Relaxed point defects in Lu6Ge4O17 (P2/c)

Each is one defect in a periodic cell, named by the atoms that it adds and removes. Nearby atoms may have rearranged, and its site needn't be the most stable one. Unless it was free, the lattice is the bulk crystal's, which may come from another functional.

Ni in place of one Ge atom (Ge15Lu24NiO68, charge -2, atomic moments summing to 1.9 μB), loosely relaxed in r2SCAN:
108
Lattice="7.0099 0 9.7952 3.8802 6.8676 -9.7865 -3.8802 6.8676 9.7865" pbc="T T T"
Lu 2.992 8.013 -5.623
O 2.693 5.83 -5.414
O 4.339 7.636 -3.861
O 7.952 6.757 -3.779
O 5.006 4.965 -3.248
Ge 4.05 6.362 -2.679
O 1.047 10.525 -2.636
O 2.368 5.853 -2.491
O 0.97 3.206 -2.418
O 3.443 9.138 -1.401
O 4.8 6.691 -1.118
Ni 1.584 9.299 -1.111
Ge 1.671 2.431 -0.974
O 8.46 7.644 -1.048
Lu 1.063 12.441 -0.763
Lu 1.088 5.747 -0.701
O 0.797 0.997 -0.484
O 0.795 7.782 -0.358
Lu 6.075 5.136 -0.241
O 1.524 3.745 0.189
Lu 4.732 8.637 0.194
O 1.392 10.631 0.249
O 4.874 3.945 1.123
O 2.443 6.058 1.105
O 6.048 7.006 1.082
O 4.797 10.845 1.078
O 7.526 4.677 1.376
O 3.111 1.889 1.702
O 3.152 8.747 1.811
Lu 2.745 10.92 1.84
Lu 2.859 4.069 1.922
Ge 2.125 0.492 2.206
Ge 2.141 7.364 2.251
O 0.437 0.974 2.431
O -0.962 3.584 2.446
O 0.454 7.827 2.491
O 8.508 7.843 2.459
Ge 6.804 7.396 2.628
Lu 6.127 4.088 3.01
Lu 6.055 10.969 2.964
O 5.849 8.78 3.184
O 1.393 11.526 3.533
O 1.446 4.62 3.557
O 2.876 0.125 3.769
O 4.118 3.963 3.808
O 6.558 6.115 3.822
O 2.875 6.969 3.824
O 4.077 10.824 3.804
Ge -0.261 4.385 3.878
Ge -0.299 11.261 3.903
Lu -0.877 7.988 4.186
O -1.132 5.809 4.402
Lu 4.119 1.739 4.638
Lu 4.133 8.619 4.608
O 7.471 10.628 4.587
O 7.421 3.8 4.791
O -0.417 3.083 5.038
O -0.451 9.958 5.07
Lu 2.864 11.999 5.124
Lu 2.895 5.132 5.174
O 8.176 7.978 5.479
Lu 7.852 5.796 5.631
Ge 7.288 2.452 5.922
O 0.492 7.671 5.948
Ge 7.337 9.476 5.925
O 2.924 2.915 5.999
O 4.179 6.744 6.004
O 2.904 9.763 5.996
O 5.58 2.199 6.243
O 5.616 9.171 6.235
O 1.154 4.987 6.595
Lu 0.863 2.793 6.82
Lu 0.904 9.663 6.816
Ge 0.214 6.4 7.136
O -1.48 6.023 7.346
O 6.54 12.82 7.343
O 6.577 5.844 7.381
Ge 4.853 13.243 7.548
Ge 4.899 6.354 7.572
Lu 4.162 2.781 7.879
Lu 4.171 9.65 7.868
O 3.92 4.967 8.094
O 3.906 11.836 8.091
O -0.497 9.083 8.463
O 2.196 2.924 8.708
O 1.015 6.776 8.669
O 4.637 7.653 8.723
O 2.161 9.789 8.693
Lu 2.174 5.106 9.531
O 5.5 3.06 9.633
O 5.43 9.942 9.65
Lu 0.97 8.601 10.062
O 6.206 5.786 10.321
O 6.211 12.668 10.294
Lu 5.95 1.092 10.497
Lu 6.015 8 10.51
Ge 5.329 4.36 10.802
O -1.471 6.095 10.811
Ge 5.343 11.244 10.813
O 2.198 6.983 10.931
O 3.624 4.608 11.128
O 4.653 7.822 12.276
O 5.991 10.454 12.277
Ge 2.964 7.364 12.485
O 2.001 8.773 13.009
O 2.667 6.082 13.653
O 4.271 7.889 15.188
Lu 4.03 5.638 15.459

Ni in place of one Ge atom (Ge15Lu24NiO68, atomic moments summing to 3.8 μB), relaxed in r2SCAN:
108
Lattice="7.0099 0 9.7952 3.8802 6.8676 -9.7865 -3.8802 6.8676 9.7865" pbc="T T T"
Lu 3.011 8.021 -5.621
O 2.724 5.84 -5.396
O 4.319 7.66 -3.818
O 5.032 4.974 -3.197
Ge 4.055 6.359 -2.66
O 2.369 5.87 -2.468
O 3.401 9.145 -1.353
O 4.787 6.746 -1.096
O 8.493 7.639 -1.059
Ge 1.666 2.434 -1
Ni 1.691 9.284 -0.998
Lu 1.065 12.509 -0.759
Lu 1.067 5.685 -0.724
O 0.794 0.995 -0.518
O 0.76 7.873 -0.522
Lu 6.061 5.133 -0.261
O 1.507 3.74 0.171
O 1.487 10.606 0.218
Lu 4.833 8.612 0.267
O 4.846 3.966 1.103
O 2.374 6.078 1.062
O 6.086 7.012 1.099
O 4.847 10.83 1.099
O 7.507 4.666 1.36
O 3.091 1.884 1.681
O 3.13 8.749 1.723
Lu 2.841 4.068 1.911
Lu 2.841 10.934 1.917
Ge 2.126 0.484 2.213
Ge 2.134 7.37 2.237
O 0.44 0.969 2.424
O 0.446 7.869 2.404
O -0.974 3.59 2.463
O 8.525 7.849 2.471
Ge 6.831 7.391 2.658
Lu 6.1 4.098 2.996
Lu 6.105 10.962 2.993
O 5.867 8.783 3.196
O 1.43 4.647 3.545
O 1.421 11.515 3.549
O 2.882 0.117 3.771
O 4.094 3.953 3.793
O 6.551 6.111 3.834
O 2.869 6.991 3.799
O 4.1 10.823 3.799
Ge -0.271 4.403 3.89
Ge -0.28 11.273 3.897
Lu -0.857 8.017 4.159
O -1.151 5.837 4.369
Lu 4.129 1.732 4.626
Lu 4.139 8.605 4.635
O 7.422 3.816 4.762
O 7.439 10.673 4.753
O -0.424 3.104 5.063
O -0.432 9.969 5.064
Lu 2.888 5.131 5.153
Lu 2.881 11.994 5.152
O 8.177 7.964 5.444
Lu 7.869 5.785 5.622
Ge 7.282 2.496 5.911
O 0.458 7.655 5.949
O 2.92 2.907 5.992
O 4.152 6.734 5.997
Ge 7.299 9.396 5.959
O 2.91 9.771 5.993
O 4.119 13.612 6
O 5.581 2.217 6.238
O 5.589 9.103 6.25
O 1.161 4.976 6.583
Lu 0.925 2.796 6.795
Lu 0.905 9.654 6.807
Ge 0.191 6.368 7.122
O -1.499 5.895 7.304
O 6.565 12.764 7.345
O 7.965 3.251 7.375
O 6.58 5.886 7.376
O 7.927 10.221 7.418
Ge 4.886 6.352 7.558
Ge 4.876 13.225 7.55
Lu 4.175 2.775 7.882
Lu 4.165 9.65 7.879
O 3.926 4.958 8.099
O 3.915 11.832 8.095
O -0.51 9.079 8.438
O 2.169 2.911 8.689
O 0.947 6.744 8.676
O 4.615 7.64 8.727
O 2.156 9.786 8.69
Lu 2.19 5.129 9.53
O 5.5 3.065 9.643
O 5.452 9.937 9.658
Lu 0.948 8.607 10.046
O 6.22 5.797 10.311
O 6.227 12.654 10.293
Lu 5.95 1.093 10.506
Lu 5.924 7.983 10.513
Ge 5.341 4.367 10.81
O -1.493 6.059 10.829
Ge 5.325 11.248 10.814
O 2.204 7 10.892
O 3.64 4.633 11.141
O 4.639 7.85 12.26
O 6.013 10.472 12.267
Ge 2.946 7.387 12.449
O 1.986 8.783 12.987
O 2.67 6.102 13.621
O 4.291 7.946 15.178
Lu 3.998 5.772 15.402

Ni in place of one Ge atom (Ge15Lu24NiO68, charge +2, atomic moments summing to 1.9 μB), loosely relaxed in r2SCAN:
108
Lattice="7.0099 0 9.7952 3.8802 6.8676 -9.7865 -3.8802 6.8676 9.7865" pbc="T T T"
Lu 3.007 8.024 -5.631
O 2.723 5.845 -5.38
O 4.32 7.677 -3.82
O 5.043 4.995 -3.156
Ge 4.044 6.38 -2.663
O 2.365 5.888 -2.451
O 1.07 10.216 -2.403
O 3.357 9.226 -1.362
O 4.757 6.807 -1.094
O 8.493 7.642 -1.064
Ge 1.654 2.437 -1.026
Ni 1.682 9.293 -1.017
Lu 1.07 12.563 -0.786
Lu 1.061 5.676 -0.716
O 0.784 1.001 -0.539
O 0.805 7.918 -0.473
Lu 6.074 5.216 -0.272
O 1.542 10.585 0.128
O 1.491 3.734 0.155
Lu 4.836 8.618 0.283
O 4.863 3.924 1.074
O 2.376 6.057 1.062
O 6.073 7.021 1.12
O 4.851 10.807 1.136
O 7.51 4.665 1.335
O 3.073 1.839 1.648
O 3.1 8.738 1.672
Lu 2.794 4.032 1.89
Lu 2.848 10.894 1.958
Ge 2.108 0.448 2.215
Ge 2.132 7.356 2.234
O 0.434 0.956 2.419
O -0.967 3.588 2.443
O 0.449 7.862 2.411
O 8.514 7.851 2.473
Ge 6.828 7.386 2.683
Lu 6.158 4.078 2.987
Lu 6.113 10.941 3.013
O 5.865 8.766 3.257
O 1.436 4.653 3.517
O 1.421 11.5 3.565
O 4.102 3.946 3.719
O 6.553 6.088 3.839
O 2.889 7.009 3.793
O 4.077 10.779 3.834
Ge -0.27 4.411 3.866
Ge -0.288 11.283 3.897
Lu -0.854 8.025 4.161
O -1.147 5.844 4.354
Lu 4.147 1.697 4.615
O 7.427 3.804 4.749
Lu 4.154 8.58 4.691
O 7.434 10.671 4.797
O -0.418 3.111 5.038
Lu 2.895 5.157 5.121
O -0.447 9.985 5.072
Lu 2.869 12.009 5.17
O 8.177 7.944 5.453
Lu 7.866 5.763 5.64
Ge 7.278 2.493 5.907
O 2.941 2.945 5.938
O 0.469 7.679 5.944
O 4.156 6.733 6.022
Ge 7.312 9.37 5.966
O 4.127 13.61 6.003
O 2.913 9.774 6.07
O 5.575 2.221 6.235
O 5.613 9.122 6.328
O 1.173 4.997 6.535
Lu 0.94 2.819 6.741
Lu 0.851 9.678 6.805
Ge 0.199 6.376 7.096
O -1.493 5.915 7.287
O 6.567 12.72 7.341
O 7.963 3.273 7.358
O 6.578 5.916 7.401
Ge 4.877 6.351 7.593
Ge 4.886 13.223 7.553
Lu 4.174 2.779 7.874
Lu 4.186 9.663 7.929
O 3.919 4.956 8.129
O 3.911 11.844 8.116
O -0.519 9.076 8.433
O 2.124 2.904 8.646
O 0.938 6.727 8.668
O 2.116 9.831 8.724
O 4.599 7.649 8.753
Lu 2.182 5.118 9.543
O 5.495 3.072 9.625
O 5.499 9.942 9.661
Lu 0.914 8.531 10.043
O 6.218 5.804 10.312
O 6.242 12.662 10.283
Lu 5.94 1.107 10.509
Lu 5.911 7.974 10.547
Ge 5.333 4.369 10.8
O -1.535 5.995 10.84
Ge 5.337 11.262 10.809
O 2.199 6.975 10.89
O 3.631 4.612 11.152
O 4.627 7.856 12.265
O 6.018 10.48 12.263
Ge 2.94 7.37 12.446
O 1.979 8.769 12.975
O -0.991 6.96 13.549
O 2.66 6.089 13.62
O 4.292 7.949 15.181
Lu 4.007 5.787 15.387

Ni in place of one Ge atom (Ge15Lu24NiO68, charge -4, atomic moments summing to 1.9 μB), loosely relaxed in r2SCAN:
108
Lattice="7.0099 0 9.7952 3.8802 6.8676 -9.7865 -3.8802 6.8676 9.7865" pbc="T T T"
Lu 2.945 7.988 -5.652
O 2.678 5.8 -5.494
O 4.251 7.747 -3.855
O 4.972 5.077 -3.297
Ge 4.023 6.506 -2.629
O 0.99 3.15 -2.481
O 2.371 5.847 -2.51
O 2.298 11.091 -2.388
O 3.305 8.577 -1.431
Ni 1.508 9.435 -1.369
O 4.913 6.608 -1.106
O 8.472 7.587 -1.102
Ge 1.692 2.45 -1.005
Lu 1.298 12.461 -0.806
Lu 1.093 5.862 -0.735
O 0.843 1.032 -0.434
O 0.719 7.866 -0.42
Lu 6.15 5.091 -0.245
O 1.51 3.798 0.128
Lu 4.668 8.519 0.188
O 1.509 10.603 0.228
O 4.907 3.925 1.112
O 2.467 6.1 1.071
O 6.052 6.973 1.09
O 4.827 10.809 1.168
O 7.587 4.647 1.384
O 3.101 1.901 1.689
O 3.157 8.731 1.845
Lu 2.871 4.084 1.852
Lu 2.787 10.898 1.86
Ge 2.125 0.499 2.207
Ge 2.129 7.357 2.268
O 0.423 0.931 2.402
O 8.497 7.811 2.378
O -0.93 10.431 2.427
O 0.432 7.789 2.49
Ge 6.808 7.351 2.648
Lu 6.115 4.034 2.996
Lu 6.144 10.869 3.116
O 5.836 8.714 3.205
O 1.438 4.64 3.442
O 1.433 11.507 3.54
O 2.838 0.152 3.794
O 4.087 3.932 3.773
Ge -0.263 4.392 3.76
O 6.525 6.029 3.785
O 2.866 6.94 3.825
O 4.128 10.813 3.857
Ge -0.269 11.259 3.872
Lu -0.894 8.005 4.195
O -1.094 5.816 4.354
Lu 4.128 8.592 4.641
Lu 4.039 1.783 4.663
O 7.397 3.759 4.762
O -0.421 3.077 4.887
O 7.386 10.548 4.97
O -0.477 9.981 5.052
Lu 2.886 12.002 5.149
Lu 2.808 5.078 5.154
O 8.066 7.845 5.218
Lu 7.86 5.744 5.61
Ge 7.217 2.418 5.896
O 0.581 7.778 5.918
O 2.803 2.957 5.997
O 4.085 6.631 6.034
O 2.878 9.798 5.99
O 4.18 13.596 5.971
O 5.526 8.977 6.243
O 5.5 2.273 6.27
Ge 7.377 9.217 6.267
O 1.077 5.104 6.544
Lu 0.883 9.773 6.808
Lu 0.362 3.005 6.927
Ge 0.187 6.534 7.123
O -1.543 6.727 7.325
O 6.547 5.829 7.356
O 6.621 12.68 7.382
Ge 4.936 13.176 7.519
Ge 4.855 6.295 7.589
Lu 4.184 9.592 7.839
Lu 3.952 2.73 7.871
O 3.937 11.795 8.034
O 3.903 4.912 8.207
O -0.452 9.211 8.498
O 1.959 2.963 8.677
O 0.99 6.78 8.697
O 4.569 7.598 8.741
O 2.178 9.783 8.689
O 5.413 3.003 9.576
Lu 2.119 5.102 9.611
O 5.432 9.93 9.614
Lu 0.987 8.59 10.059
O 6.296 12.637 10.237
O 6.185 5.773 10.274
Lu 5.963 1.058 10.447
Lu 5.996 7.997 10.486
Ge 5.288 4.34 10.703
O -1.374 6.098 10.843
Ge 5.406 11.237 10.778
O 2.194 6.976 10.981
O 3.607 4.556 11.157
O 6.033 3.583 12.143
O 4.635 7.857 12.269
Ge 2.972 7.329 12.547
O 1.961 8.713 13.067
O 2.797 5.986 13.666
O 4.157 7.877 15.053
Lu 4.19 5.582 15.544

Ni in place of one Ge atom (Ge15Lu24NiO68, charge -3, atomic moments summing to 1.1 μB), loosely relaxed in r2SCAN:
108
Lattice="7.0099 0 9.7952 3.8802 6.8676 -9.7865 -3.8802 6.8676 9.7865" pbc="T T T"
Lu 2.955 7.999 -5.648
O 2.707 5.803 -5.441
O 4.316 7.64 -3.876
O 7.901 6.789 -3.768
O 5.015 4.965 -3.274
Ge 4.043 6.352 -2.711
O 2.369 5.818 -2.527
O 0.991 10.885 -2.48
O 0.976 3.179 -2.443
O 3.352 9.136 -1.419
Ni 1.369 9.384 -1.391
O 4.774 6.678 -1.138
Ge 1.683 2.435 -0.988
O 8.39 7.667 -1.023
Lu 1.078 12.408 -0.773
Lu 1.113 5.809 -0.724
O 0.822 1.016 -0.449
O 0.806 7.84 -0.445
Lu 6.071 5.142 -0.25
O 1.556 3.778 0.149
Lu 4.663 8.636 0.161
O 1.412 10.606 0.282
O 4.871 3.94 1.114
O 2.445 6.08 1.111
O 6.014 6.996 1.067
O 4.842 10.813 1.127
O 7.524 4.656 1.363
O 3.109 1.9 1.702
O 3.177 8.746 1.846
Lu 2.772 10.914 1.827
Lu 2.854 4.077 1.908
Ge 2.129 0.489 2.187
Ge 2.165 7.37 2.283
O 0.434 0.949 2.412
O -0.949 3.584 2.431
O 8.495 7.814 2.401
O 0.469 7.82 2.5
Ge 6.795 7.361 2.611
Lu 6.118 4.049 2.996
Lu 6.141 10.886 3.06
O 5.851 8.73 3.197
O 1.438 4.618 3.549
O 1.421 11.496 3.529
O 2.867 0.125 3.76
O 4.106 3.949 3.8
O 6.542 6.057 3.779
O 2.901 6.962 3.846
O 4.141 10.816 3.849
Ge -0.269 4.377 3.88
Ge -0.277 11.241 3.887
Lu -0.885 7.964 4.189
O -1.145 5.793 4.407
Lu 4.089 1.748 4.639
Lu 4.192 8.61 4.664
O 7.411 3.772 4.77
O 7.455 10.539 4.801
O -0.434 3.066 5.028
O -0.439 9.941 5.054
Lu 2.891 11.99 5.115
Lu 2.882 5.121 5.176
O 8.12 7.892 5.298
Lu 7.846 5.771 5.604
Ge 7.264 2.432 5.91
O 0.541 7.678 5.924
O 2.897 2.931 6.002
O 4.165 6.711 6.034
O 2.913 9.764 6.003
O 5.55 2.225 6.248
Ge 7.436 9.352 6.199
O 5.624 9.135 6.3
O 1.117 4.985 6.563
Lu 0.812 2.792 6.832
Lu 0.915 9.665 6.805
Ge 0.239 6.427 7.134
O 6.577 5.831 7.374
O -1.466 6.183 7.364
Ge 4.904 6.352 7.601
Ge 4.824 13.288 7.554
Lu 4.122 2.793 7.886
Lu 4.184 9.649 7.875
O 3.912 11.848 8.082
O 3.924 4.97 8.153
O -0.482 9.083 8.454
O 2.149 2.929 8.698
O 1.076 6.78 8.655
O 2.16 9.793 8.694
O 4.642 7.652 8.753
O 5.509 3.078 9.617
Lu 2.177 5.102 9.589
O 5.449 9.958 9.637
Lu 0.973 8.591 10.055
O 6.24 5.807 10.321
O 6.208 12.675 10.272
Lu 5.954 1.102 10.472
Lu 6.075 8.039 10.502
Ge 5.353 4.38 10.788
O -1.405 6.101 10.8
Ge 5.348 11.255 10.806
O 2.197 6.98 10.947
O 3.653 4.606 11.163
O 4.659 7.823 12.257
O 6.004 10.448 12.256
Ge 2.979 7.338 12.5
O 1.993 8.733 13.034
O 2.714 6.035 13.654
O 4.25 7.889 15.144
Lu 4.018 5.619 15.511
O 2.645 6.147 17.131

Ni in place of one Ge atom (Ge15Lu24NiO68, charge -1, atomic moments summing to 2.9 μB), relaxed in r2SCAN:
108
Lattice="7.0099 0 9.7952 3.8802 6.8676 -9.7865 -3.8802 6.8676 9.7865" pbc="T T T"
Lu 2.999 8.021 -5.621
O 2.709 5.837 -5.412
O 4.331 7.648 -3.843
O 5.02 4.968 -3.224
Ge 4.057 6.362 -2.67
O 2.373 5.86 -2.484
O 0.965 3.232 -2.427
O 3.426 9.105 -1.359
O 4.805 6.719 -1.11
O 8.484 7.643 -1.058
Ge 1.667 2.439 -0.99
Ni 1.675 9.314 -0.997
Lu 1.061 12.478 -0.755
Lu 1.073 5.734 -0.726
O 0.795 0.998 -0.511
O 0.752 7.842 -0.516
Lu 6.067 5.131 -0.252
O 1.511 3.751 0.173
Lu 4.802 8.627 0.242
O 1.457 10.628 0.251
O 4.854 3.958 1.11
O 2.401 6.075 1.076
O 6.069 7.001 1.093
O 4.838 10.84 1.102
O 7.514 4.669 1.37
O 3.1 1.892 1.693
O 3.135 8.755 1.752
Lu 2.845 4.076 1.91
Lu 2.816 10.943 1.895
Ge 2.125 0.495 2.213
Ge 2.14 7.371 2.242
O 0.438 0.98 2.428
O 0.452 7.853 2.438
O -0.974 3.59 2.46
O 8.517 7.846 2.462
Ge 6.819 7.391 2.643
Lu 6.106 4.095 3
Lu 6.094 10.96 2.991
O 5.86 8.78 3.19
O 1.413 11.522 3.545
O 1.435 4.633 3.551
O 2.88 0.12 3.772
O 4.1 3.956 3.798
O 6.552 6.111 3.828
O 2.876 6.98 3.806
O 4.099 10.824 3.81
Ge -0.269 4.396 3.888
Ge -0.285 11.27 3.899
Lu -0.865 8.006 4.161
O -1.145 5.827 4.381
Lu 4.122 1.738 4.631
Lu 4.138 8.609 4.629
O 7.437 10.657 4.718
O 7.426 3.808 4.766
O -0.429 3.099 5.059
O -0.438 9.964 5.063
Lu 2.876 11.995 5.143
Lu 2.888 5.127 5.164
O 8.171 7.967 5.452
Lu 7.861 5.788 5.624
Ge 7.284 2.48 5.911
O 0.463 7.66 5.95
O 2.913 2.904 5.997
O 4.156 6.733 5.998
Ge 7.311 9.419 5.974
O 2.905 9.766 5.995
O 4.107 13.614 6
O 5.58 2.216 6.236
O 5.593 9.111 6.245
O 1.152 4.977 6.587
Lu 0.886 2.789 6.817
Lu 0.904 9.657 6.809
Ge 0.195 6.378 7.128
O -1.497 5.935 7.318
O 6.556 12.779 7.345
O 6.568 5.84 7.365
O 7.969 10.301 7.361
Ge 4.869 13.231 7.549
Ge 4.89 6.35 7.561
Lu 4.167 2.781 7.878
Lu 4.166 9.644 7.875
O 3.917 4.962 8.094
O 3.912 11.833 8.093
O -0.506 9.085 8.449
O 2.182 2.923 8.698
O 0.965 6.752 8.677
O 4.617 7.64 8.723
O 2.157 9.786 8.689
Lu 2.187 5.12 9.533
O 5.5 3.065 9.638
O 5.44 9.943 9.653
Lu 0.956 8.606 10.051
O 6.22 5.794 10.316
O 6.216 12.663 10.294
Lu 5.952 1.098 10.5
Lu 5.984 7.994 10.49
Ge 5.34 4.368 10.805
O -1.485 6.083 10.825
Ge 5.33 11.247 10.816
O 2.204 6.997 10.904
O 3.637 4.623 11.138
O 4.652 7.845 12.254
O 6.01 10.466 12.269
Ge 2.962 7.384 12.456
O 1.995 8.779 12.996
O 2.682 6.097 13.625
O 4.279 7.923 15.175
Lu 4.006 5.727 15.419

Ni in place of one Ge atom (Ge15Lu24NiO68, charge +1, atomic moments summing to 0.9 μB), loosely relaxed in r2SCAN:
108
Lattice="7.0099 0 9.7952 3.8802 6.8676 -9.7865 -3.8802 6.8676 9.7865" pbc="T T T"
Lu 2.984 7.988 -5.613
O 2.725 5.816 -5.399
O 4.353 7.62 -3.854
O 5.014 4.927 -3.139
Ge 4.064 6.353 -2.659
O 2.372 5.893 -2.462
O 0.962 10.158 -2.426
O 3.377 9.108 -1.342
O 4.809 6.754 -1.106
O 8.467 7.644 -1.098
Ge 1.645 2.49 -1.032
Ge 1.686 9.389 -0.985
Lu 1.013 12.641 -0.77
Lu 1.093 5.767 -0.708
O 0.741 1.069 -0.549
O 0.815 7.955 -0.473
Lu 6.041 5.108 -0.292
O 1.53 3.773 0.168
O 1.565 10.731 0.162
Lu 4.83 8.612 0.267
O 4.812 3.923 1.086
O 2.414 6.106 1.084
O 6.072 6.97 1.099
O 4.839 10.858 1.114
O 7.505 4.628 1.314
O 3.079 8.802 1.697
O 3.193 1.865 1.928
Lu 2.827 4.12 1.918
Lu 2.858 10.972 1.959
Ge 2.126 7.404 2.247
Ni 2.114 0.538 2.296
O 0.429 0.919 2.387
O -0.932 3.562 2.421
O 0.435 7.861 2.431
O -0.947 10.493 2.436
O 8.517 7.854 2.462
Ge 6.823 7.373 2.648
Lu 6.115 4.104 2.976
Lu 6.108 10.958 2.989
O 5.851 8.767 3.168
O 1.427 4.645 3.554
O 1.443 11.503 3.612
O 4.108 4.001 3.786
O 6.576 6.099 3.836
O 2.871 7.007 3.798
O 4.11 10.803 3.827
Ge -0.274 4.372 3.878
Ge -0.271 11.251 3.903
Lu -0.855 7.977 4.178
O -1.166 5.795 4.365
Lu 4.135 1.79 4.573
Lu 4.146 8.592 4.641
O 7.437 3.789 4.724
O 7.44 10.637 4.74
O -0.417 3.064 5.041
O -0.435 9.941 5.061
Lu 2.875 5.141 5.17
Lu 2.888 11.889 5.237
O 8.18 7.923 5.431
Lu 7.875 5.732 5.637
Ge 7.28 2.477 5.88
Ge 7.291 9.351 5.928
O 4.079 13.625 5.938
O 2.91 2.914 5.969
O 4.154 6.739 6.003
O 0.445 7.621 5.974
O 2.9 9.741 6.011
O 5.575 2.219 6.207
O 5.59 9.084 6.255
O 1.139 4.951 6.602
Lu 0.913 2.766 6.8
Lu 0.881 9.613 6.825
Ge 0.167 6.334 7.145
O 7.98 3.281 7.32
O -1.532 5.888 7.313
O 6.533 12.76 7.335
O 6.591 5.898 7.39
Ge 4.839 13.238 7.499
Ge 4.895 6.356 7.561
Lu 4.161 2.793 7.851
Lu 4.173 9.632 7.892
O 3.868 11.831 8.004
O 3.916 4.967 8.08
O -0.527 9.063 8.481
O 2.167 2.91 8.693
O 0.89 6.709 8.716
O 4.623 7.636 8.741
O 2.162 9.734 8.7
Lu 2.194 5.123 9.533
O 5.5 3.095 9.603
O 5.513 9.965 9.624
Lu 0.963 8.586 10.06
O 6.245 5.817 10.321
O 6.192 12.699 10.278
Lu 5.885 1.129 10.468
Lu 5.938 8 10.524
Ge 5.357 4.382 10.794
Ge 5.336 11.261 10.798
O -1.58 6.16 10.909
O 2.222 6.996 10.892
O 3.657 4.628 11.142
O 4.652 7.855 12.268
Ge 2.962 7.384 12.451
O 2.011 8.792 12.978
O -0.869 6.923 13.478
O 2.678 6.095 13.617
O 4.288 7.914 15.194
Lu 3.987 5.736 15.393

One Lu vacancy (Ge16Lu23O68, net moment 1 μB), relaxed in r2SCAN:
107
Lattice="7.0099 0 9.7952 3.8802 6.8676 -9.7865 0 13.7353 0" pbc="T T T"
O 4.312 7.689 -7.362
O 3.093 10.423 -7.438
O 4.338 14.705 -7.417
O 2.906 17.408 -7.29
O 5.382 11.519 -6.385
O 5.337 18.249 -6.17
Ge 3.707 11.244 -5.982
Ge 3.642 18.121 -5.852
Lu 3.046 14.847 -5.67
Lu 3.07 7.971 -5.623
O 2.776 12.65 -5.544
O 2.785 5.8 -5.346
O 3.516 9.93 -4.854
Lu 6.857 12.006 -4.797
O 3.432 16.804 -4.734
Lu 6.789 18.833 -4.559
O 6.872 9.812 -3.945
O 4.327 14.492 -3.899
O 8.085 20.488 -3.863
O 4.378 7.642 -3.827
O 8.109 13.539 -3.829
O 5.002 11.806 -3.617
O 6.78 16.49 -3.496
O 5.024 4.945 -3.202
Lu 4.842 9.686 -3.085
Lu 4.641 16.459 -2.988
Ge 4.144 13.124 -2.812
Ge 4.124 6.364 -2.659
O 2.447 12.686 -2.573
O 2.441 5.921 -2.435
Ge 8.892 20.109 -2.372
Ge 8.798 13.174 -2.258
Lu 8.053 9.645 -1.966
Lu 8.297 16.496 -1.951
O 7.949 18.661 -1.907
O 7.881 11.801 -1.667
O 3.346 15.891 -1.473
O 3.358 9.158 -1.429
O 4.92 13.313 -1.313
O 4.925 6.862 -1.171
O 6.047 9.81 -1.209
Ge 1.721 2.463 -1.086
O 8.321 7.455 -1.07
O 8.548 14.498 -1.139
Ge 1.682 9.369 -1.005
Lu 1.242 12.676 -0.761
Lu 1.112 5.746 -0.723
O 0.818 1.081 -0.513
O 5.519 3.857 -0.514
O 0.817 7.941 -0.502
Lu 6.631 5.865 -0.357
O 9.382 9.839 -0.195
Lu 6.132 12.061 -0.184
O 9.375 16.77 -0.068
O 1.612 3.766 0.077
O 1.577 10.694 0.129
Lu 4.795 8.767 0.197
O 10.17 19.509 0.417
O 10.088 12.59 0.465
O 4.988 4.283 0.632
Lu 9.888 7.94 0.738
Lu 9.801 14.755 0.717
Ge 9.261 11.136 0.98
Ge 9.322 18.122 1.02
O 2.43 6.112 1.051
O 4.872 10.818 1.146
O 2.42 12.999 1.108
O 6.238 13.706 1.127
O 6.177 7.334 1.155
O 7.626 4.765 1.28
O 7.593 11.272 1.405
O 3.069 8.805 1.623
Lu 2.861 4.047 1.834
Lu 2.856 10.984 1.937
Ge 2.151 7.411 2.185
Ge 2.154 0.484 2.325
O 3.013 1.999 2.326
O 8.578 7.896 2.486
O 8.538 14.759 2.465
Ge 6.84 14.267 2.616
Ge 6.894 7.517 2.753
Lu 6.329 4.091 2.98
Lu 6.122 10.998 3.026
O 5.971 15.676 3.237
O 5.928 8.806 3.424
O 4.286 4.19 3.515
O 6.714 6.113 3.768
O 2.872 7.086 3.752
O 6.602 12.999 3.828
O 2.869 13.67 3.837
O 4.087 10.752 3.891
Lu 4.119 1.694 4.455
Lu 4.106 8.612 4.703
O 7.436 3.82 4.785
O 7.476 10.684 4.768
O 8.206 7.947 5.412
O 8.212 14.833 5.389
Lu 7.922 5.771 5.647
Lu 7.964 12.651 5.552
Ge 7.274 2.469 5.891
Ge 7.345 9.371 5.889
O 5.588 2.183 6.198
O 5.651 9.112 6.239
O 7.918 3.253 7.339
O 6.696 12.872 7.323
O 6.619 5.917 7.363
O 7.915 10.113 7.385
